Relaxed point defects in SbAsNa2Li4 (I41/amd)

Each is one defect in a periodic cell, named by the atoms that it adds and removes. Nearby atoms may have rearranged, and its site needn't be the most stable one. Unless it was free, the lattice is the bulk crystal's, which may come from another functional.

One Na vacancy (As24Li96Na47Sb24, charge -1), relaxed in r2SCAN:
191
Lattice="-9.8986 -9.8986 -6.6457 9.8986 -9.8986 -6.6457 6.599 -6.599 13.2914" pbc="T T T"
Li 1.595 -18.334 -11.437
Sb 0 -16.452 -9.963
Na 3.268 -16.541 -9.876
Li 1.504 -21.189 -8.458
Li 1.507 -18.405 -8.456
Li -4.936 -14.716 -8.32
Li -1.651 -14.708 -8.312
Li 1.652 -14.709 -8.316
Li 4.937 -14.717 -8.32
Na 0.004 -16.53 -6.789
Sb -3.29 -16.502 -6.659
Sb 3.292 -16.502 -6.661
As 6.598 -13.206 -6.657
Na 3.237 -19.797 -6.59
As 0 -13.19 -6.649
Na -3.307 -13.201 -6.538
Na 3.304 -13.201 -6.541
Li 5.07 -21.436 -5.007
Li 5.073 -18.159 -5.008
Li -1.507 -18.147 -4.994
Li 1.511 -18.147 -4.995
Li -1.507 -14.857 -5.003
Li 1.507 -14.857 -5.001
Li 5.095 -14.844 -4.993
Li 8.104 -14.84 -4.992
Li -5.116 -11.553 -4.998
Li 5.114 -11.56 -5.001
Li -1.513 -11.547 -4.99
Li 1.514 -11.549 -4.992
Li -5.114 -8.24 -5.001
Li -1.511 -8.248 -4.988
Li 1.515 -8.249 -4.988
Li 5.12 -8.246 -4.996
Li -8.304 -11.361 -4.792
Li 8.302 -11.369 -4.796
Li 8.304 -8.437 -4.791
Na 3.3 -23.095 -3.438
Na 3.305 -16.496 -3.447
Na -3.318 -9.894 -3.443
Na 3.319 -9.898 -3.447
Sb 3.3 -19.797 -3.335
As 0 -16.494 -3.321
As 6.597 -16.505 -3.331
Sb -3.3 -13.195 -3.328
Sb 3.3 -13.196 -3.329
Sb 9.902 -13.246 -3.317
As -6.552 -9.899 -3.316
As 0.001 -9.899 -3.33
As 6.555 -9.901 -3.315
Sb -3.301 -6.6 -3.332
Sb 3.305 -6.601 -3.329
Na 0.004 -19.797 -3.224
Na 6.591 -19.804 -3.217
Na -6.631 -13.157 -3.234
Na -0.002 -13.202 -3.22
Na 6.629 -13.161 -3.232
Na 0.002 -6.597 -3.211
Na 6.632 -6.641 -3.228
Li 8.395 -11.294 -1.814
Li 8.398 -8.509 -1.812
Li 4.945 -24.602 -1.651
Li 4.952 -21.598 -1.655
Li -1.649 -18.006 -1.67
Li 1.652 -18.007 -1.669
Li 4.951 -18.006 -1.67
Li 8.247 -18.01 -1.669
Li -1.654 -14.986 -1.667
Li 1.653 -14.987 -1.67
Li 4.963 -14.979 -1.678
Li 8.252 -14.987 -1.671
Li -4.959 -11.406 -1.665
Li -1.653 -11.407 -1.671
Li 1.653 -11.407 -1.672
Li 4.96 -11.407 -1.666
Li -4.957 -8.389 -1.663
Li -1.652 -8.388 -1.667
Li 1.655 -8.391 -1.669
Li 4.96 -8.392 -1.662
Li -1.646 -4.798 -1.656
Li 1.648 -4.799 -1.654
Na 3.3 -19.799 -0.118
Na -3.308 -13.193 -0.116
Na 3.304 -13.196 -0.12
Na 9.899 -13.166 -0.141
Na -3.304 -6.59 -0.118
Na 3.305 -6.594 -0.12
As 3.297 -23.088 -0.008
Sb 0 -19.795 -0.005
Sb 6.6 -19.796 -0.007
As 3.298 -16.496 -0.006
As 9.901 -16.504 -0.004
Sb 0.001 -13.196 -0.005
Sb 6.606 -13.197 -0.016
As -3.294 -9.899 -0.007
As 3.296 -9.901 -0.006
As 9.9 -9.901 0.042
Sb 0.002 -6.601 -0.008
As 3.302 -3.306 -0.013
Na 6.598 -23.132 0.147
Na 0.002 -16.497 0.109
Na 6.608 -16.494 0.104
Na 0.002 -9.899 0.108
Na 6.67 -9.902 0.055
Na 0.004 -3.269 0.149
Li 8.397 -14.84 1.647
Li 11.409 -14.839 1.648
Li 4.828 -11.537 1.635
Li 4.83 -8.261 1.634
Li 1.801 -21.453 1.663
Li 4.807 -21.455 1.653
Li 8.392 -21.455 1.654
Li 1.79 -18.146 1.661
Li 4.81 -18.144 1.653
Li 8.394 -18.147 1.655
Li 11.411 -18.147 1.659
Li -4.813 -14.844 1.659
Li -1.794 -14.846 1.658
Li 1.792 -14.845 1.66
Li 4.814 -14.844 1.65
Li -1.795 -11.547 1.657
Li 1.796 -11.548 1.657
Li 8.394 -11.55 1.652
Li 11.409 -11.549 1.653
Li -1.796 -8.249 1.653
Li 1.796 -8.248 1.653
Li 1.798 -4.943 1.652
Li 4.803 -4.944 1.654
Na 6.598 -19.793 3.204
Na -0.004 -13.194 3.213
Na 6.602 -13.198 3.198
Na 0.001 -6.602 3.201
Na 6.597 -6.596 3.2
As 3.3 -19.788 3.314
As 9.901 -19.79 3.314
Sb -0.001 -16.494 3.324
Sb 6.601 -16.498 3.318
Sb 13.202 -16.5 3.328
As -3.3 -13.194 3.312
As 3.304 -13.195 3.316
As 9.899 -13.202 3.322
Sb 0 -9.896 3.314
Sb 6.603 -9.901 3.313
As 3.305 -6.608 3.315
Na 3.299 -16.496 3.434
Na 9.91 -16.495 3.43
Na 3.311 -9.895 3.425
Li 1.637 -18.281 4.994
Li 4.946 -18.287 4.98
Li 8.255 -18.286 4.978
Li 11.564 -18.284 4.993
Li -1.648 -14.703 4.996
Li 1.635 -14.712 4.993
Li 4.95 -14.705 4.977
Li 8.256 -14.707 4.977
Li 11.568 -14.715 4.995
Li -1.656 -11.697 4.99
Li 1.65 -11.688 4.979
Li 4.953 -11.687 4.976
Li 8.253 -11.689 4.98
Li 11.553 -11.69 4.979
Li 1.653 -8.11 4.977
Li 4.952 -8.105 4.976
Li 1.652 -5.089 4.979
Li 4.936 -5.077 4.967
Na 6.6 -16.496 6.527
Na 0.002 -9.902 6.528
Na 6.599 -9.894 6.531
Na -0.048 -16.499 6.578
Sb 3.297 -16.495 6.641
Sb 9.903 -16.499 6.641
Na 13.247 -16.503 6.583
As 0.003 -13.188 6.633
As 6.601 -13.198 6.64
Sb 3.304 -9.898 6.641
As 6.6 -6.598 6.64
Sb 3.293 -3.298 6.633
Na 3.299 -13.197 6.753
Na 9.913 -13.201 6.755
Na 3.304 -6.598 6.755
Li 1.501 -11.555 8.304
Li 5.09 -11.547 8.307
Li 8.113 -11.548 8.304
Li 5.089 -8.247 8.307
Li 8.11 -8.247 8.308
Na 3.296 -9.899 9.86
Na 9.9 -9.898 9.861
As 6.601 -9.899 9.957
Na 6.597 -6.598 10.084
Li 4.948 -8.395 11.643
Li 8.25 -8.391 11.642
Sb 6.6 -6.598 13.263
